Relaxed structures from a DFT study of the Σ43 (556)[1-10] symmetric tilt grain boundary in bcc Ta

They can include metastable forms and reference structures, such as a clean host or a free molecule. Learned potentials proposed many of the starting structures, and made any amorphous part.

One form of the boundary (Ta150), relaxed in r2SCAN:
150
Lattice="9.3474 0 0 4.6737 10.8356 0 0 0 27.1107" pbc="T T T"
Ta 4.655 4.044 0.191
Ta 9.366 4.044 0.191
Ta 2.337 0.022 0.638
Ta 11.684 10.813 0.56
Ta 4.655 6.792 1.007
Ta 9.366 6.792 1.007
Ta 7.011 2.796 1.209
Ta 2.337 2.831 1.332
Ta 4.665 9.55 1.725
Ta 9.356 9.55 1.725
Ta 7.011 5.55 2.004
Ta 11.684 5.58 2.047
Ta 4.692 1.536 2.256
Ta 9.329 1.536 2.256
Ta 7.011 8.297 2.843
Ta 11.684 8.259 2.821
Ta 4.635 4.298 3.068
Ta 9.386 4.298 3.068
Ta 7.011 0.232 3.331
Ta 2.337 0.273 3.317
Ta 4.684 7.035 3.919
Ta 9.337 7.035 3.919
Ta 7.011 3.063 4.076
Ta 4.678 9.722 4.555
Ta 9.343 9.722 4.555
Ta 2.337 3.124 4.697
Ta 7.011 5.746 4.772
Ta 4.759 1.663 4.948
Ta 9.262 1.663 4.948
Ta 11.684 5.952 4.921
Ta 11.684 8.579 5.836
Ta 4.752 4.532 5.892
Ta 9.269 4.532 5.892
Ta 7.011 8.402 5.912
Ta 2.337 0.313 5.971
Ta 7.011 0.489 6.047
Ta 3.832 2.291 7.377
Ta 10.189 2.291 7.377
Ta 7.011 3.06 7.377
Ta 2.337 4.773 7.377
Ta 7.011 5.879 7.377
Ta 4.377 7.192 7.377
Ta 9.644 7.192 7.377
Ta 4.638 10.101 7.377
Ta 9.384 10.101 7.377
Ta 7.011 0.489 8.706
Ta 2.337 0.313 8.782
Ta 7.011 8.402 8.841
Ta 4.752 4.532 8.861
Ta 9.269 4.532 8.861
Ta 11.684 8.579 8.918
Ta 4.759 1.663 9.806
Ta 9.262 1.663 9.806
Ta 11.684 5.952 9.833
Ta 7.011 5.746 9.981
Ta 2.337 3.124 10.056
Ta 4.678 9.722 10.199
Ta 9.343 9.722 10.199
Ta 7.011 3.063 10.677
Ta 4.684 7.035 10.834
Ta 9.337 7.035 10.834
Ta 7.011 0.232 11.422
Ta 2.337 0.273 11.436
Ta 4.635 4.298 11.685
Ta 9.386 4.298 11.685
Ta 7.011 8.297 11.91
Ta 11.684 8.259 11.932
Ta 4.692 1.536 12.498
Ta 9.329 1.536 12.498
Ta 7.011 5.55 12.749
Ta 11.684 5.58 12.706
Ta 4.665 9.55 13.028
Ta 9.356 9.55 13.028
Ta 2.337 2.831 13.421
Ta 7.011 2.796 13.545
Ta 4.655 6.792 13.747
Ta 9.366 6.792 13.747
Ta 2.337 0.022 14.115
Ta 11.684 10.813 14.194
Ta 4.655 4.044 14.562
Ta 9.366 4.044 14.562
Ta 7.011 8.04 14.764
Ta 11.684 8.004 14.887
Ta 4.665 1.285 15.281
Ta 9.356 1.285 15.281
Ta 2.337 5.256 15.602
Ta 7.011 5.286 15.56
Ta 4.692 9.3 15.811
Ta 9.329 9.3 15.811
Ta 7.011 2.539 16.399
Ta 2.337 2.576 16.377
Ta 4.635 6.538 16.624
Ta 9.386 6.538 16.624
Ta 7.011 10.604 16.887
Ta 11.684 10.563 16.873
Ta 4.684 3.8 17.475
Ta 9.337 3.8 17.475
Ta 7.011 7.773 17.632
Ta 4.678 1.113 18.11
Ta 9.343 1.113 18.11
Ta 7.011 5.09 18.328
Ta 11.684 7.712 18.252
Ta 2.337 4.884 18.476
Ta 4.759 9.173 18.503
Ta 9.262 9.173 18.503
Ta 2.337 2.257 19.391
Ta 4.752 6.303 19.447
Ta 9.269 6.303 19.447
Ta 7.011 2.433 19.468
Ta 11.684 10.522 19.527
Ta 7.011 10.346 19.602
Ta 4.638 0.735 20.932
Ta 9.384 0.735 20.932
Ta 4.377 3.644 20.932
Ta 9.644 3.644 20.932
Ta 7.011 4.956 20.932
Ta 11.684 6.063 20.932
Ta 7.011 7.775 20.932
Ta 3.832 8.545 20.932
Ta 10.189 8.545 20.932
Ta 7.011 10.346 22.262
Ta 11.684 10.522 22.337
Ta 7.011 2.433 22.396
Ta 4.752 6.303 22.417
Ta 9.269 6.303 22.417
Ta 2.337 2.257 22.473
Ta 2.337 4.884 23.388
Ta 4.759 9.173 23.361
Ta 9.262 9.173 23.361
Ta 7.011 5.09 23.536
Ta 11.684 7.712 23.612
Ta 4.678 1.113 23.754
Ta 9.343 1.113 23.754
Ta 7.011 7.773 24.232
Ta 4.684 3.8 24.389
Ta 9.337 3.8 24.389
Ta 7.011 10.604 24.977
Ta 11.684 10.563 24.991
Ta 4.635 6.538 25.241
Ta 9.386 6.538 25.241
Ta 7.011 2.539 25.465
Ta 2.337 2.576 25.487
Ta 4.692 9.3 26.053
Ta 9.329 9.3 26.053
Ta 2.337 5.256 26.262
Ta 7.011 5.286 26.304
Ta 4.665 1.285 26.583
Ta 9.356 1.285 26.583
Ta 11.684 8.004 26.977
Ta 7.011 8.04 27.1

One form of the boundary (Ta152), relaxed in r2SCAN:
152
Lattice="9.3474 0 0 4.6737 10.8356 0 0 0 27.541" pbc="T T T"
Ta 4.638 3.996 0.237
Ta 9.383 3.996 0.237
Ta 11.684 10.728 0.551
Ta 7.011 10.79 0.658
Ta 4.669 6.75 0.951
Ta 9.352 6.75 0.951
Ta 7.011 2.711 1.172
Ta 2.337 2.751 1.378
Ta 4.67 9.502 1.701
Ta 9.352 9.502 1.701
Ta 7.011 5.49 2.001
Ta 11.684 5.529 1.988
Ta 4.701 1.463 2.306
Ta 9.32 1.463 2.306
Ta 11.684 8.221 2.712
Ta 7.011 8.257 2.853
Ta 4.651 4.22 3.066
Ta 9.37 4.22 3.066
Ta 7.011 0.159 3.345
Ta 2.337 0.236 3.351
Ta 4.665 6.971 3.838
Ta 9.356 6.971 3.838
Ta 7.011 3.005 4.063
Ta 4.725 9.663 4.545
Ta 9.296 9.663 4.545
Ta 2.337 2.961 4.703
Ta 7.011 5.773 4.754
Ta 11.684 5.781 4.801
Ta 4.781 1.585 5.04
Ta 9.241 1.585 5.04
Ta 11.684 8.636 5.578
Ta 4.791 4.368 5.885
Ta 9.23 4.368 5.885
Ta 2.337 0.295 6.051
Ta 7.011 0.479 6.126
Ta 7.011 8.45 6.399
Ta 4.152 6.99 6.785
Ta 9.869 6.99 6.785
Ta 2.337 4.612 7.362
Ta 7.011 5.845 7.436
Ta 4.55 10.085 7.444
Ta 9.471 10.085 7.444
Ta 3.823 2.174 7.502
Ta 10.198 2.174 7.502
Ta 7.011 3.046 7.601
Ta 7.011 0.503 8.878
Ta 4.736 4.627 8.909
Ta 9.285 4.627 8.909
Ta 5.577 7.866 8.901
Ta 8.444 7.866 8.901
Ta 11.684 8.563 8.909
Ta 7.011 10.593 8.917
Ta 4.737 1.733 9.909
Ta 9.284 1.733 9.909
Ta 11.684 5.962 9.868
Ta 2.337 3.162 10.206
Ta 7.011 5.745 10.256
Ta 4.61 9.869 10.504
Ta 9.411 9.869 10.504
Ta 7.011 3.071 10.838
Ta 4.57 7.007 11.24
Ta 9.451 7.007 11.24
Ta 7.011 0.345 11.64
Ta 2.337 0.458 11.6
Ta 7.011 8.463 11.664
Ta 4.654 4.306 11.825
Ta 9.367 4.306 11.825
Ta 11.684 8.411 12.231
Ta 4.711 1.585 12.638
Ta 9.31 1.585 12.638
Ta 11.684 5.64 12.87
Ta 7.011 5.606 12.966
Ta 4.678 9.615 13.301
Ta 9.343 9.615 13.301
Ta 2.337 2.879 13.588
Ta 7.011 2.845 13.724
Ta 4.638 6.84 14.008
Ta 9.383 6.84 14.008
Ta 2.337 0.108 14.322
Ta 7.011 0.046 14.429
Ta 4.669 4.086 14.722
Ta 9.352 4.086 14.722
Ta 7.011 8.125 14.943
Ta 11.684 8.084 15.148
Ta 4.67 1.334 15.472
Ta 9.352 1.334 15.472
Ta 2.337 5.307 15.759
Ta 7.011 5.346 15.772
Ta 4.701 9.373 16.077
Ta 9.32 9.373 16.077
Ta 2.337 2.614 16.482
Ta 7.011 2.579 16.623
Ta 4.651 6.616 16.837
Ta 9.37 6.616 16.837
Ta 11.684 10.599 17.122
Ta 7.011 10.677 17.115
Ta 4.665 3.865 17.608
Ta 9.356 3.865 17.608
Ta 7.011 7.83 17.833
Ta 4.725 1.172 18.316
Ta 9.296 1.172 18.316
Ta 7.011 5.063 18.524
Ta 11.684 7.875 18.473
Ta 2.337 5.055 18.571
Ta 4.781 9.251 18.81
Ta 9.241 9.251 18.81
Ta 2.337 2.2 19.348
Ta 4.791 6.468 19.655
Ta 9.23 6.468 19.655
Ta 11.684 10.541 19.821
Ta 7.011 10.357 19.897
Ta 7.011 2.386 20.169
Ta 4.152 3.845 20.555
Ta 9.869 3.845 20.555
Ta 11.684 6.223 21.132
Ta 4.55 0.75 21.214
Ta 9.471 0.75 21.214
Ta 7.011 4.991 21.207
Ta 3.823 8.661 21.273
Ta 10.198 8.661 21.273
Ta 7.011 7.789 21.371
Ta 7.011 10.332 22.648
Ta 7.011 0.243 22.688
Ta 2.337 2.272 22.68
Ta 5.577 2.969 22.672
Ta 8.444 2.969 22.672
Ta 4.736 6.208 22.68
Ta 9.285 6.208 22.68
Ta 2.337 4.873 23.638
Ta 4.737 9.103 23.679
Ta 9.284 9.103 23.679
Ta 7.011 5.09 24.027
Ta 11.684 7.674 23.976
Ta 4.61 0.967 24.274
Ta 9.411 0.967 24.274
Ta 7.011 7.764 24.609
Ta 4.57 3.828 25.011
Ta 9.451 3.828 25.011
Ta 7.011 2.373 25.434
Ta 11.684 10.378 25.371
Ta 7.011 10.491 25.41
Ta 4.654 6.529 25.596
Ta 9.367 6.529 25.596
Ta 2.337 2.425 26.001
Ta 4.711 9.251 26.408
Ta 9.31 9.251 26.408
Ta 2.337 5.196 26.641
Ta 7.011 5.229 26.737
Ta 4.678 1.221 27.071
Ta 9.343 1.221 27.071
Ta 11.684 7.957 27.358
Ta 7.011 7.991 27.495

One form of the boundary (Ta72), relaxed in r2SCAN:
72
Lattice="4.6737 0 0 0 10.8356 0 0 0 25.7644" pbc="T T T"
Ta 3.505 6.104 0.281
Ta 1.168 10.149 0.409
Ta 3.505 3.342 0.807
Ta 3.505 8.76 1.314
Ta 1.168 4.731 1.712
Ta 3.505 0.686 1.841
Ta 1.168 7.493 2.238
Ta 1.168 2.075 2.746
Ta 3.505 6.104 3.143
Ta 1.168 10.149 3.272
Ta 3.505 3.342 3.67
Ta 3.505 8.76 4.177
Ta 1.168 4.731 4.575
Ta 3.505 0.686 4.703
Ta 1.168 7.493 5.101
Ta 1.168 2.075 5.608
Ta 3.505 6.104 6.006
Ta 1.168 10.149 6.135
Ta 3.505 3.342 6.532
Ta 3.505 8.76 7.04
Ta 1.168 4.731 7.437
Ta 3.505 0.686 7.566
Ta 1.168 7.493 7.964
Ta 1.168 2.075 8.471
Ta 3.505 6.104 8.869
Ta 1.168 10.149 8.997
Ta 3.505 3.342 9.395
Ta 3.505 8.76 9.902
Ta 1.168 4.731 10.3
Ta 3.505 0.686 10.429
Ta 1.168 7.493 10.826
Ta 1.168 2.075 11.334
Ta 3.505 6.104 11.731
Ta 1.168 10.149 11.86
Ta 3.505 3.342 12.258
Ta 3.505 8.76 12.765
Ta 1.168 4.731 13.163
Ta 3.505 0.686 13.291
Ta 1.168 7.493 13.689
Ta 1.168 2.075 14.196
Ta 3.505 6.104 14.594
Ta 1.168 10.149 14.723
Ta 3.505 3.342 15.121
Ta 3.505 8.76 15.628
Ta 1.168 4.731 16.026
Ta 3.505 0.686 16.154
Ta 1.168 7.493 16.552
Ta 1.168 2.075 17.059
Ta 3.505 6.104 17.457
Ta 1.168 10.149 17.585
Ta 3.505 3.342 17.983
Ta 3.505 8.76 18.49
Ta 1.168 4.731 18.888
Ta 3.505 0.686 19.017
Ta 1.168 7.493 19.415
Ta 1.168 2.075 19.922
Ta 3.505 6.104 20.32
Ta 1.168 10.149 20.448
Ta 3.505 3.342 20.846
Ta 3.505 8.76 21.353
Ta 1.168 4.731 21.751
Ta 3.505 0.686 21.88
Ta 1.168 7.493 22.277
Ta 1.168 2.075 22.785
Ta 3.505 6.104 23.182
Ta 1.168 10.149 23.311
Ta 3.505 3.342 23.709
Ta 3.505 8.76 24.216
Ta 1.168 4.731 24.614
Ta 3.505 0.686 24.742
Ta 1.168 7.493 25.14
Ta 1.168 2.075 25.647

One form of the boundary (Ta74), relaxed in r2SCAN:
74
Lattice="4.6737 0 0 0 10.8356 0 0 0 26.6063" pbc="T T T"
Ta 0 9.494 0.301
Ta 2.337 5.494 0.603
Ta 0 1.454 1.003
Ta 2.337 8.257 1.417
Ta 0 4.219 1.711
Ta 2.337 0.185 2.062
Ta 0 7.027 2.471
Ta 2.337 2.936 2.807
Ta 0 9.759 3.148
Ta 2.337 5.714 3.283
Ta 0 1.722 3.885
Ta 2.337 8.497 4.347
Ta 0 4.453 4.536
Ta 2.337 0.479 4.81
Ta 2.337 3.136 5.807
Ta 2.337 5.894 5.801
Ta 0 10.102 5.902
Ta 0 7.379 6.082
Ta 0 1.961 7.101
Ta 0 4.684 7.281
Ta 2.337 0.476 7.382
Ta 2.337 8.553 7.376
Ta 2.337 5.896 8.373
Ta 0 9.871 8.647
Ta 2.337 3.079 8.836
Ta 0 7.14 9.298
Ta 2.337 0.296 9.9
Ta 0 4.341 10.035
Ta 2.337 8.353 10.376
Ta 0 1.609 10.712
Ta 2.337 5.603 11.121
Ta 0 9.637 11.472
Ta 2.337 2.839 11.766
Ta 0 6.871 12.18
Ta 2.337 0.077 12.58
Ta 0 4.076 12.882
Ta 2.337 8.127 13.243
Ta 0 1.342 13.604
Ta 2.337 5.341 13.906
Ta 0 9.382 14.306
Ta 2.337 2.579 14.72
Ta 0 6.617 15.014
Ta 2.337 10.651 15.365
Ta 0 3.808 15.774
Ta 2.337 7.9 16.11
Ta 0 1.077 16.451
Ta 2.337 5.122 16.586
Ta 0 9.113 17.188
Ta 2.337 2.339 17.65
Ta 0 6.383 17.839
Ta 2.337 10.357 18.113
Ta 2.337 4.942 19.105
Ta 2.337 7.7 19.11
Ta 0 0.734 19.205
Ta 0 3.457 19.385
Ta 0 8.875 20.404
Ta 0 6.151 20.584
Ta 2.337 2.282 20.68
Ta 2.337 10.36 20.685
Ta 2.337 4.939 21.676
Ta 0 0.965 21.95
Ta 2.337 7.756 22.139
Ta 0 3.696 22.601
Ta 2.337 10.539 23.204
Ta 0 6.495 23.338
Ta 2.337 2.482 23.679
Ta 0 9.226 24.015
Ta 2.337 5.233 24.424
Ta 0 1.199 24.775
Ta 2.337 7.996 25.069
Ta 0 3.964 25.483
Ta 2.337 10.759 25.883
Ta 0 6.759 26.186
Ta 2.337 2.709 26.546

One form of the boundary (Ta76), relaxed in r2SCAN:
76
Lattice="4.6737 0 0 0 10.8356 0 0 0 27.2923" pbc="T T T"
Ta 1.168 6.246 0.277
Ta 3.505 2.189 0.556
Ta 1.168 9.006 0.878
Ta 3.505 5.019 1.357
Ta 1.168 0.901 1.623
Ta 3.505 7.762 1.989
Ta 1.168 3.67 2.103
Ta 3.505 10.541 2.707
Ta 1.168 6.486 3.185
Ta 3.505 2.435 3.365
Ta 1.168 9.307 3.648
Ta 1.168 1.134 4.625
Ta 1.168 3.902 4.613
Ta 3.505 8.093 4.741
Ta 3.505 5.371 4.967
Ta 3.505 10.788 5.878
Ta 3.505 2.675 6.104
Ta 1.168 6.552 6.22
Ta 1.168 9.32 6.233
Ta 1.168 3.889 7.198
Ta 3.505 7.853 7.48
Ta 1.168 1.069 7.661
Ta 3.505 5.124 8.138
Ta 1.168 9.088 8.743
Ta 3.505 2.344 8.857
Ta 1.168 6.319 9.223
Ta 3.505 10.436 9.489
Ta 1.168 3.588 9.968
Ta 3.505 7.607 10.289
Ta 1.168 0.828 10.569
Ta 3.505 4.849 11.035
Ta 1.168 8.891 11.396
Ta 3.505 2.079 11.69
Ta 1.168 6.085 12.106
Ta 3.505 10.168 12.385
Ta 1.168 3.339 12.801
Ta 3.505 7.363 13.096
Ta 1.168 0.569 13.457
Ta 3.505 4.59 13.923
Ta 1.168 8.647 14.202
Ta 3.505 1.83 14.524
Ta 1.168 5.817 15.003
Ta 3.505 9.935 15.269
Ta 1.168 3.074 15.635
Ta 3.505 7.166 15.749
Ta 1.168 0.294 16.353
Ta 3.505 4.349 16.831
Ta 1.168 8.4 17.011
Ta 3.505 1.529 17.294
Ta 3.505 6.934 18.259
Ta 3.505 9.702 18.271
Ta 1.168 2.743 18.387
Ta 1.168 5.465 18.613
Ta 1.168 0.047 19.525
Ta 1.168 8.16 19.75
Ta 3.505 1.516 19.879
Ta 3.505 4.284 19.867
Ta 3.505 6.946 20.844
Ta 1.168 2.983 21.126
Ta 3.505 9.767 21.307
Ta 1.168 5.712 21.784
Ta 3.505 1.748 22.389
Ta 1.168 8.492 22.503
Ta 3.505 4.517 22.869
Ta 1.168 0.399 23.135
Ta 3.505 7.248 23.614
Ta 1.168 3.229 23.935
Ta 3.505 10.008 24.215
Ta 1.168 5.987 24.681
Ta 3.505 1.945 25.042
Ta 1.168 8.757 25.336
Ta 3.505 4.751 25.752
Ta 1.168 0.667 26.032
Ta 3.505 7.497 26.447
Ta 1.168 3.473 26.742
Ta 3.505 10.267 27.103

One form of the boundary (Ta142), relaxed in r2SCAN:
142
Lattice="9.3474 0 0 0 10.8356 0 0 0 25.571" pbc="T T T"
Ta 3.516 6.036 0.074
Ta 8.169 6.063 0.117
Ta 1.185 2.005 0.376
Ta 5.826 2.027 0.385
Ta 3.522 8.808 0.851
Ta 8.162 8.83 0.861
Ta 1.178 4.772 1.119
Ta 5.831 4.799 1.163
Ta 3.514 0.743 1.481
Ta 8.169 0.743 1.482
Ta 1.171 7.552 1.829
Ta 5.84 7.563 1.927
Ta 3.504 3.548 2.193
Ta 8.178 3.549 2.202
Ta 1.172 10.308 2.62
Ta 5.839 10.291 2.629
Ta 3.52 6.29 2.935
Ta 8.161 6.3 2.941
Ta 1.173 2.259 3.147
Ta 5.835 2.287 3.161
Ta 3.567 9.048 3.735
Ta 8.115 9.057 3.741
Ta 1.168 4.984 4.008
Ta 5.839 5.075 4.098
Ta 3.51 0.989 4.296
Ta 8.17 0.994 4.292
Ta 1.168 7.773 4.487
Ta 5.839 7.828 4.907
Ta 3.505 3.795 5.14
Ta 8.175 3.795 5.134
Ta 1.167 10.477 5.545
Ta 5.838 10.556 5.537
Ta 3.478 6.521 5.698
Ta 8.201 6.522 5.695
Ta 1.166 2.419 5.76
Ta 5.839 2.484 5.768
Ta 3.492 1.173 7.011
Ta 8.188 1.17 7.011
Ta 1.165 5.103 7.011
Ta 5.838 5.283 7.011
Ta 1.162 7.958 7.011
Ta 3.681 9.219 7.011
Ta 7.993 9.221 7.011
Ta 1.166 2.419 8.262
Ta 5.839 2.484 8.254
Ta 3.478 6.521 8.324
Ta 8.201 6.522 8.327
Ta 1.167 10.477 8.477
Ta 5.838 10.556 8.485
Ta 3.505 3.795 8.883
Ta 8.175 3.795 8.888
Ta 5.839 7.828 9.115
Ta 1.168 7.773 9.535
Ta 3.51 0.989 9.727
Ta 8.17 0.994 9.731
Ta 5.839 5.075 9.925
Ta 1.168 4.984 10.014
Ta 3.567 9.048 10.287
Ta 8.115 9.057 10.281
Ta 1.173 2.259 10.875
Ta 5.835 2.287 10.861
Ta 3.52 6.29 11.087
Ta 8.161 6.3 11.081
Ta 1.172 10.308 11.403
Ta 5.839 10.291 11.393
Ta 3.504 3.548 11.829
Ta 8.178 3.549 11.82
Ta 5.84 7.563 12.095
Ta 1.171 7.552 12.193
Ta 3.514 0.743 12.542
Ta 8.169 0.743 12.54
Ta 1.178 4.772 12.903
Ta 5.831 4.799 12.859
Ta 3.522 8.808 13.171
Ta 8.162 8.83 13.161
Ta 1.185 2.005 13.646
Ta 5.826 2.027 13.637
Ta 3.516 6.036 13.949
Ta 8.169 6.063 13.905
Ta 1.179 10.093 14.267
Ta 5.833 10.092 14.266
Ta 8.176 3.283 14.615
Ta 3.508 3.272 14.713
Ta 1.17 7.286 14.988
Ta 5.843 7.287 14.978
Ta 3.508 0.544 15.415
Ta 8.176 0.528 15.405
Ta 1.187 4.536 15.726
Ta 5.827 4.546 15.721
Ta 3.512 8.549 15.946
Ta 8.174 8.577 15.933
Ta 1.232 1.779 16.527
Ta 5.781 1.788 16.521
Ta 8.18 5.852 16.794
Ta 3.508 5.761 16.883
Ta 1.177 9.842 17.077
Ta 5.838 9.846 17.081
Ta 8.18 3.062 17.273
Ta 3.508 3.008 17.693
Ta 1.173 7.041 17.919
Ta 5.843 7.04 17.925
Ta 3.509 0.28 18.323
Ta 8.18 0.359 18.331
Ta 1.147 4.313 18.481
Ta 5.87 4.315 18.484
Ta 8.181 8.416 18.545
Ta 3.508 8.352 18.554
Ta 1.354 1.614 19.797
Ta 5.667 1.617 19.797
Ta 8.185 2.878 19.797
Ta 3.51 5.552 19.797
Ta 8.183 5.733 19.797
Ta 1.159 9.665 19.797
Ta 5.856 9.662 19.797
Ta 3.508 8.352 21.039
Ta 8.181 8.416 21.048
Ta 1.147 4.313 21.112
Ta 5.87 4.315 21.109
Ta 3.509 0.28 21.27
Ta 8.18 0.359 21.263
Ta 1.173 7.041 21.674
Ta 5.843 7.04 21.668
Ta 3.508 3.008 21.901
Ta 8.18 3.062 22.321
Ta 1.177 9.842 22.516
Ta 5.838 9.846 22.512
Ta 3.508 5.761 22.71
Ta 8.18 5.852 22.799
Ta 1.232 1.779 23.067
Ta 5.781 1.788 23.072
Ta 3.512 8.549 23.647
Ta 8.174 8.577 23.661
Ta 1.187 4.536 23.867
Ta 5.827 4.546 23.872
Ta 3.508 0.544 24.178
Ta 8.176 0.528 24.188
Ta 1.17 7.286 24.605
Ta 5.843 7.287 24.615
Ta 3.508 3.272 24.88
Ta 8.176 3.283 24.978
Ta 1.179 10.093 25.326
Ta 5.833 10.092 25.327

One form of the boundary (Ta144), relaxed in r2SCAN:
144
Lattice="9.3474 0 0 4.6737 10.8356 0 0 0 26.1158" pbc="T T T"
Ta 9.347 4.135 0.103
Ta 4.674 4.12 0.244
Ta 2.346 0.073 0.563
Ta 7.002 0.073 0.563
Ta 9.347 6.847 0.911
Ta 4.674 6.896 1.052
Ta 2.298 2.845 1.29
Ta 7.05 2.845 1.29
Ta 9.347 9.615 1.594
Ta 4.674 9.7 1.554
Ta 7.021 5.586 2.033
Ta 11.673 5.586 2.033
Ta 4.674 1.645 2.371
Ta 6.944 8.273 2.752
Ta 11.751 8.273 2.752
Ta 9.347 1.562 2.934
Ta 4.674 4.417 2.983
Ta 9.347 4.383 2.972
Ta 2.437 0.189 3.281
Ta 6.911 0.189 3.281
Ta 9.347 7.24 3.759
Ta 2.447 2.984 4.1
Ta 6.9 2.984 4.1
Ta 4.674 9.74 4.28
Ta 9.347 9.914 4.351
Ta 4.674 7.062 4.619
Ta 7.525 5.611 4.975
Ta 11.17 5.611 4.975
Ta 9.347 3.239 5.569
Ta 1.479 0.79 5.727
Ta 7.869 0.79 5.727
Ta 4.674 4.448 5.652
Ta 7.138 8.685 5.658
Ta 11.557 8.685 5.658
Ta 4.674 1.653 5.834
Ta 2.393 3.237 7.129
Ta 6.954 3.237 7.129
Ta 3.239 6.465 7.116
Ta 6.108 6.465 7.116
Ta 9.347 7.154 7.117
Ta 4.674 9.186 7.138
Ta 9.347 9.94 7.1
Ta 2.402 0.338 8.129
Ta 6.945 0.338 8.129
Ta 9.347 4.557 8.096
Ta 9.347 1.759 8.425
Ta 4.674 4.355 8.471
Ta 7.074 8.47 8.718
Ta 11.62 8.47 8.718
Ta 4.674 1.683 9.047
Ta 7.12 5.615 9.46
Ta 11.575 5.615 9.46
Ta 4.674 9.886 9.831
Ta 4.674 7.068 9.876
Ta 9.347 9.776 9.856
Ta 2.308 2.909 10.042
Ta 7.04 2.909 10.042
Ta 9.347 7.017 10.436
Ta 2.355 0.169 10.847
Ta 6.992 0.169 10.847
Ta 9.347 4.24 11.101
Ta 4.674 4.228 11.177
Ta 6.989 8.211 11.524
Ta 11.706 8.211 11.524
Ta 9.347 1.465 11.808
Ta 4.674 1.476 11.886
Ta 7.055 5.446 12.233
Ta 11.64 5.446 12.233
Ta 4.674 9.517 12.63
Ta 9.347 9.472 12.635
Ta 2.317 2.708 12.936
Ta 7.031 2.708 12.936
Ta 4.674 6.701 13.161
Ta 9.347 6.715 13.302
Ta 7.019 10.762 13.621
Ta 11.676 10.762 13.621
Ta 4.674 3.989 13.968
Ta 9.347 3.94 14.11
Ta 6.972 7.991 14.348
Ta 11.723 7.991 14.348
Ta 9.347 1.136 14.612
Ta 4.674 1.221 14.652
Ta 2.348 5.25 15.091
Ta 7 5.25 15.091
Ta 9.347 9.19 15.429
Ta 2.27 2.563 15.81
Ta 7.077 2.563 15.81
Ta 9.347 6.418 16.041
Ta 4.674 6.453 16.03
Ta 4.674 9.273 15.992
Ta 7.11 10.647 16.339
Ta 11.585 10.647 16.339
Ta 4.674 3.595 16.817
Ta 7.121 7.852 17.158
Ta 11.574 7.852 17.158
Ta 9.347 1.095 17.338
Ta 4.674 0.922 17.409
Ta 9.347 3.773 17.677
Ta 2.851 5.225 18.033
Ta 6.496 5.225 18.033
Ta 4.674 7.596 18.627
Ta 2.464 2.151 18.716
Ta 6.883 2.151 18.716
Ta 9.347 6.388 18.71
Ta 6.153 10.046 18.785
Ta 12.542 10.046 18.785
Ta 9.347 9.183 18.892
Ta 4.674 0.896 20.158
Ta 9.347 1.65 20.196
Ta 4.674 3.682 20.174
Ta 7.913 4.37 20.173
Ta 10.782 4.37 20.173
Ta 7.067 7.598 20.187
Ta 11.628 7.598 20.187
Ta 4.674 6.279 21.154
Ta 7.076 10.498 21.186
Ta 11.619 10.498 21.186
Ta 9.347 6.481 21.529
Ta 4.674 9.077 21.483
Ta 2.401 2.365 21.776
Ta 6.947 2.365 21.776
Ta 9.347 9.152 22.105
Ta 2.447 5.221 22.518
Ta 6.901 5.221 22.518
Ta 9.347 0.95 22.889
Ta 4.674 1.06 22.914
Ta 9.347 3.768 22.934
Ta 6.982 7.926 23.1
Ta 11.713 7.926 23.1
Ta 4.674 3.818 23.494
Ta 7.029 10.666 23.905
Ta 11.666 10.666 23.905
Ta 4.674 6.596 24.159
Ta 9.347 6.607 24.234
Ta 2.315 2.624 24.582
Ta 7.032 2.624 24.582
Ta 4.674 9.371 24.865
Ta 9.347 9.359 24.944
Ta 2.382 5.389 25.291
Ta 6.966 5.389 25.291
Ta 9.347 1.318 25.688
Ta 4.674 1.364 25.692
Ta 6.991 8.128 25.994
Ta 11.704 8.128 25.994

One form of the boundary (Ta74), relaxed in r2SCAN:
74
Lattice="4.6737 0 0 0 10.8356 0 0 0 26.6256" pbc="T T T"
Ta 2.337 7.732 0.241
Ta 0 3.675 0.614
Ta 2.337 10.485 1.038
Ta 0 6.459 1.34
Ta 2.337 2.431 1.692
Ta 0 9.23 2.07
Ta 2.337 5.195 2.423
Ta 0 1.177 2.793
Ta 2.337 7.976 3.12
Ta 0 3.922 3.485
Ta 2.337 10.761 3.824
Ta 0 6.718 4.183
Ta 2.337 2.679 4.612
Ta 0 9.473 4.92
Ta 2.337 5.456 5.194
Ta 0 1.449 5.677
Ta 2.337 8.203 6.01
Ta 0 4.194 6.328
Ta 2.337 0.125 6.52
Ta 0 7.019 7.083
Ta 2.337 2.896 7.553
Ta 2.337 5.662 7.846
Ta 0 9.755 7.767
Ta 2.337 8.415 8.997
Ta 2.337 0.357 9.053
Ta 0 4.609 9.077
Ta 0 1.905 9.389
Ta 2.337 5.943 10.37
Ta 0 10.105 10.515
Ta 2.337 3.19 10.555
Ta 0 7.381 10.887
Ta 2.337 0.599 11.622
Ta 0 4.576 11.839
Ta 2.337 8.635 12.019
Ta 0 1.841 12.513
Ta 2.337 5.911 12.973
Ta 0 9.894 13.27
Ta 2.337 3.104 13.553
Ta 0 7.16 13.927
Ta 2.337 0.35 14.351
Ta 0 4.376 14.653
Ta 2.337 8.405 15.005
Ta 0 1.606 15.383
Ta 2.337 5.641 15.736
Ta 0 9.659 16.106
Ta 2.337 2.86 16.433
Ta 0 6.914 16.798
Ta 2.337 0.075 17.136
Ta 0 4.117 17.496
Ta 2.337 8.157 17.925
Ta 0 1.362 18.233
Ta 2.337 5.38 18.507
Ta 0 9.387 18.989
Ta 2.337 2.633 19.323
Ta 0 6.641 19.641
Ta 2.337 10.711 19.832
Ta 0 3.817 20.395
Ta 2.337 7.939 20.866
Ta 0 1.081 21.08
Ta 2.337 5.174 21.159
Ta 2.337 2.42 22.31
Ta 0 6.227 22.39
Ta 2.337 10.479 22.365
Ta 0 8.931 22.702
Ta 2.337 4.892 23.683
Ta 0 0.731 23.827
Ta 2.337 7.645 23.867
Ta 0 3.454 24.2
Ta 2.337 10.236 24.935
Ta 0 6.26 25.152
Ta 2.337 2.201 25.332
Ta 0 8.995 25.826
Ta 2.337 4.925 26.286
Ta 0 0.942 26.583
